Relaxed structures: BaAgF6

Films of BaAgF6 with (11-20) faces were cut to different thicknesses. Each has the bulk's composition, and bare surfaces. Indices refer to the conventional cell of the ordered crystal (R-3m). The in-plane lattice was held at the bulk's, and all atoms relaxed.

BaAgF6 (R-3m), relaxed in BLYP (SIESTA):
{"group": "R-3m", "cell": {"a": 7.769, "c": 7.393}, "sites": [["Ag", "3a", 0, 0, 0], ["Ba", "3b", 0, 0, 0.5], ["F", "18h", 0.098, 0.549, 0.8449]]}

The (11-20) surface of BaAgF6 (R-3m), 3.8 Å film, relaxed in r2SCAN (VASP):
8
Lattice="4.9606 0.0134 0 -1.5067 6.2894 0 0 0 15.656" pbc="T T F"
F 3.037 2.359 6.512
F 0.416 3.944 6.512
Ba 2.48 0.007 7.828
F 0.078 1.183 7.828
Ag -0.753 3.145 7.828
F 3.376 5.12 7.828
F 3.037 2.359 9.144
F 0.416 3.944 9.144

The (11-20) surface of BaAgF6 (R-3m), 3.8 Å film, relaxed in PBEsol (VASP):
8
Lattice="4.9423 0 0 -1.518 6.2487 0 0 0 15.656" pbc="T T F"
F 3.024 2.315 6.513
F 0.401 3.934 6.513
Ba 2.471 0 7.828
F 0.07 1.158 7.828
Ag -0.759 3.124 7.828
F 3.354 5.091 7.828
F 3.024 2.315 9.143
F 0.401 3.934 9.143

The (11-20) surface of BaAgF6 (R-3m), 3.8 Å film, relaxed in BLYP (SIESTA):
8
Lattice="5.1179 0.0055 0 -1.565 6.4779 0 0 0 15.656" pbc="T T F"
F 3.133 2.391 6.477
F 0.42 4.092 6.477
Ba 2.559 0.003 7.828
F 0.08 1.173 7.828
Ag -0.782 3.239 7.828
F 3.473 5.31 7.828
F 3.133 2.391 9.179
F 0.42 4.092 9.179

The (11-20) surface of BaAgF6 (R-3m), 7.5 Å film, relaxed in r2SCAN (VASP):
16
Lattice="4.9606 0.0134 0 -1.5067 6.2894 0 0 0 19.4093" pbc="T T F"
F 2.999 2.427 6.455
F 0.455 3.876 6.455
F 0.013 1.172 7.728
F 3.441 5.131 7.728
Ag -0.753 3.145 7.751
Ba 2.48 0.007 7.924
F 2.978 2.459 9.096
F 0.476 3.844 9.096
F 1.229 0.699 10.314
F 2.225 5.604 10.314
Ba 1.727 3.151 11.485
Ag 0 0 11.658
F 4.195 1.986 11.681
F -0.741 4.317 11.681
F 1.209 0.731 12.954
F 2.245 5.572 12.954

The (11-20) surface of BaAgF6 (R-3m), 7.5 Å film, relaxed in PBEsol (VASP):
16
Lattice="4.9423 0 0 -1.518 6.2487 0 0 0 19.4093" pbc="T T F"
F 2.981 2.382 6.451
F 0.443 3.867 6.451
F 0.003 1.148 7.723
Ag -0.759 3.124 7.744
F 3.421 5.101 7.723
Ba 2.471 0 7.933
F 2.959 2.421 9.087
F 0.465 3.828 9.087
F 1.224 0.703 10.322
F 2.2 5.545 10.322
Ba 1.712 3.124 11.476
Ag 0 0 11.665
F 4.18 1.977 11.687
F -0.756 4.272 11.687
F 1.202 0.742 12.958
F 2.222 5.507 12.958

The (11-20) surface of BaAgF6 (R-3m), 7.5 Å film, relaxed in BLYP (SIESTA):
16
Lattice="5.1179 0.0055 0 -1.565 6.4779 0 0 0 19.4093" pbc="T T F"
F 3.085 2.459 6.365
F 0.468 4.024 6.365
F 0.005 1.175 7.665
Ag -0.782 3.239 7.691
F 3.547 5.308 7.665
Ba 2.559 0.003 7.896
F 3.064 2.498 9.076
F 0.489 3.985 9.076
F 1.271 0.746 10.333
F 2.282 5.737 10.333
Ba 1.776 3.242 11.513
Ag 0 0 11.718
F 4.33 2.069 11.744
F -0.777 4.414 11.744
F 1.251 0.785 13.044
F 2.302 5.698 13.044

The (11-20) surface of BaAgF6 (R-3m), 11.3 Å film, relaxed in r2SCAN (VASP):
24
Lattice="4.9606 0.0134 0 -1.5067 6.2894 0 0 0 23.1625" pbc="T T F"
F 2.998 2.43 6.425
F 0.456 3.873 6.425
F 0.012 1.183 7.69
Ag -0.753 3.145 7.725
F 3.442 5.12 7.69
Ba 2.48 0.007 7.864
F 2.976 2.457 9.061
F 0.478 3.846 9.061
F 1.251 0.684 10.254
F 2.203 5.619 10.254
Ag 0 0 11.581
F 4.23 1.978 11.581
Ba 1.727 3.151 11.581
F -0.776 4.324 11.581
F 1.251 0.684 12.908
F 2.203 5.619 12.908
F 2.976 2.457 14.102
F 0.478 3.846 14.102
Ba 2.48 0.007 15.299
Ag -0.753 3.145 15.437
F 0.012 1.183 15.472
F 3.442 5.12 15.472
F 2.998 2.43 16.737
F 0.456 3.873 16.737

The (11-20) surface of BaAgF6 (R-3m), 11.3 Å film, relaxed in PBEsol (VASP):
24
Lattice="4.9423 0 0 -1.518 6.2487 0 0 0 23.1625" pbc="T T F"
F 2.977 2.386 6.426
F 0.448 3.863 6.426
F -0.001 1.169 7.69
Ag -0.759 3.124 7.72
F 3.426 5.08 7.69
Ba 2.471 0 7.904
F 2.957 2.423 9.056
F 0.467 3.826 9.056
F 1.263 0.713 10.251
F 2.162 5.535 10.251
Ag 0 0 11.581
F 4.212 1.935 11.581
Ba 1.712 3.124 11.581
F -0.788 4.313 11.581
F 1.263 0.713 12.912
F 2.162 5.535 12.912
F 2.957 2.423 14.107
F 0.467 3.826 14.107
Ba 2.471 0 15.259
Ag -0.759 3.124 15.442
F -0.001 1.169 15.472
F 3.426 5.08 15.472
F 2.977 2.386 16.737
F 0.448 3.863 16.737

The (11-20) surface of BaAgF6 (R-3m), 11.3 Å film, relaxed in BLYP (SIESTA):
24
Lattice="5.1179 0.0055 0 -1.565 6.4779 0 0 0 23.1625" pbc="T T F"
F 3.077 2.47 6.284
F 0.476 4.013 6.284
F -0.009 1.194 7.57
Ag -0.782 3.239 7.611
F 3.562 5.289 7.57
Ba 2.559 0.003 7.827
F 3.063 2.511 8.991
F 0.49 3.973 8.991
F 1.321 0.782 10.204
F 2.232 5.702 10.204
Ag 0 0 11.581
F 4.356 1.975 11.581
Ba 1.776 3.242 11.581
F -0.803 4.509 11.581
F 1.321 0.782 12.958
F 2.232 5.702 12.958
F 3.063 2.511 14.172
F 0.49 3.973 14.172
Ba 2.559 0.003 15.335
F -0.009 1.194 15.593
Ag -0.782 3.239 15.552
F 3.562 5.289 15.593
F 3.077 2.47 16.878
F 0.476 4.013 16.878
